Relaxed structures: C2/m Ga2O3(100) on Fm-3m MgSe(100)

4 cells of Ga2O3(100) on 5 of MgSe(100), with [021] along [01-3]; the film is strained by +5.0% and +0.2% in the plane and −2.9% along its normal. The learned potential PET-MAD placed the film on the substrate, for up to three pairs of terminations. DFT then relaxed up to 6 Å on each side of the interface, with the rest of the substrate held and the rest of the film rigid, and the same atoms of each slab alone.

The strained slab of C2/m Ga2O3(100) alone (64 Ga and 96 O atoms), relaxed in r2SCAN+rVV10:
160
Lattice="3.8544 7.7089 0 -7.7089 3.8544 0 0 0 34.56" pbc="T T F"
O -2.637 3.4 6.711
O -0.188 4.217 6.697
O -6.933 5.18 6.697
O -3.601 6.291 6.711
O -1.151 7.107 6.697
O 2.181 8.219 6.711
O -4.564 9.182 6.712
O -2.115 9.999 6.697
Ga -0.928 2.364 6.957
Ga -1.892 5.255 6.957
Ga -2.855 8.146 6.957
Ga -3.819 11.037 6.957
Ga -4.306 2.844 7.456
Ga 1.475 4.771 7.456
Ga -5.27 5.734 7.456
Ga 0.512 7.662 7.456
O -4.797 4.285 8.507
O 0.985 6.213 8.506
O -5.76 7.176 8.507
O 0.021 9.104 8.507
O -0.909 2.372 8.837
O -1.873 5.263 8.837
O -2.836 8.154 8.837
O -3.8 11.044 8.837
Ga -0.458 0.916 9.846
Ga -1.422 3.807 9.846
Ga -2.386 6.698 9.846
Ga -3.349 9.589 9.846
Ga -4.685 4.323 10.438
Ga 1.096 6.25 10.438
Ga -5.649 7.214 10.438
Ga 0.133 9.141 10.438
O -3.034 3.268 10.576
O 0.21 4.346 10.622
O -6.535 5.31 10.622
O -3.998 6.159 10.577
O -0.754 7.237 10.622
O 1.784 8.086 10.576
O -4.961 9.05 10.577
O -1.717 10.128 10.621
O -4.875 4.27 12.412
O 0.906 6.197 12.412
O -5.839 7.161 12.412
O -0.057 9.088 12.412
O -0.708 2.416 12.481
O -1.672 5.307 12.481
O -2.636 8.198 12.481
O -3.599 11.089 12.481
Ga 0 4.255 12.569
Ga -6.745 5.218 12.569
Ga -0.964 7.145 12.569
Ga -1.927 10.036 12.569
Ga -2.311 1.9 13.283
Ga -3.275 4.791 13.283
Ga 2.507 6.718 13.283
Ga -4.239 7.682 13.283
O -2.843 3.329 14.318
O -3.807 6.22 14.318
O 1.975 8.147 14.318
O -4.77 9.111 14.318
O 0.121 4.311 14.476
O -6.624 5.274 14.476
O -0.842 7.202 14.476
O -1.806 10.092 14.476
Ga 0.553 2.849 15.511
Ga -6.192 3.812 15.511
Ga -0.411 5.74 15.511
Ga -1.374 8.63 15.511
Ga -2.723 3.383 16.224
Ga -3.686 6.273 16.224
Ga 2.095 8.201 16.224
Ga -4.65 9.164 16.224
O -1.051 2.331 16.314
O -2.014 5.222 16.314
O -2.978 8.113 16.314
O -3.942 11.004 16.314
O -4.592 4.334 16.381
O 1.19 6.261 16.381
O -5.556 7.225 16.381
O 0.226 9.152 16.381
O -2.942 3.308 18.18
O 0.261 4.345 18.249
O -6.484 5.309 18.249
O -3.906 6.199 18.18
O -0.703 7.236 18.249
O 1.876 8.126 18.18
O -4.869 9.09 18.18
O -1.666 10.127 18.249
Ga -4.812 4.256 18.337
Ga 0.969 6.184 18.337
Ga -5.776 7.147 18.337
Ga 0.006 9.075 18.337
Ga -0.378 0.938 19.051
Ga -1.342 3.829 19.051
Ga -2.306 6.72 19.051
Ga -3.269 9.611 19.051
O -0.91 2.367 20.086
O -1.874 5.258 20.086
O -2.838 8.149 20.086
O -3.801 11.04 20.086
O -4.691 4.313 20.244
O 1.091 6.24 20.244
O -5.655 7.203 20.244
O 0.127 9.131 20.244
Ga -4.26 2.851 21.279
Ga 1.522 4.778 21.279
Ga -5.223 5.742 21.279
Ga 0.559 7.669 21.279
Ga -0.79 2.421 21.993
Ga -1.753 5.312 21.993
Ga -2.717 8.203 21.993
Ga -3.68 11.093 21.993
O -2.659 3.372 22.149
O -0.081 4.26 22.082
O -6.827 5.224 22.082
O -3.623 6.263 22.149
O -1.045 7.151 22.082
O 2.159 8.19 22.149
O -4.586 9.154 22.149
O -2.009 10.042 22.082
O -0.995 2.331 23.939
O -1.958 5.222 23.939
O -2.922 8.113 23.939
O -3.886 11.004 23.939
O -4.501 4.372 23.983
O 1.281 6.299 23.983
O -5.464 7.263 23.983
O 0.317 9.19 23.983
Ga -2.85 3.317 24.132
Ga -3.814 6.208 24.132
Ga 1.968 8.135 24.132
Ga -4.777 9.099 24.132
Ga 0.634 2.871 24.721
Ga -6.112 3.835 24.721
Ga -0.33 5.762 24.721
Ga -1.294 8.653 24.721
O 0.122 4.307 25.73
O -6.623 5.271 25.73
O -0.841 7.198 25.73
O -1.805 10.089 25.73
O -2.735 3.355 26.064
O -3.699 6.245 26.064
O 2.083 8.173 26.064
O -4.663 9.136 26.064
Ga -2.262 1.907 27.116
Ga -3.226 4.798 27.116
Ga 2.556 6.725 27.116
Ga -4.189 7.689 27.116
Ga 0.141 4.316 27.613
Ga -6.604 5.279 27.613
Ga -0.823 7.206 27.613
Ga -1.786 10.097 27.613
O -0.599 2.462 27.881
O -4.895 4.243 27.867
O -1.563 5.353 27.881
O 0.887 6.17 27.867
O -5.858 7.134 27.867
O -2.526 8.243 27.881
O -0.077 9.061 27.867
O -3.49 11.134 27.881
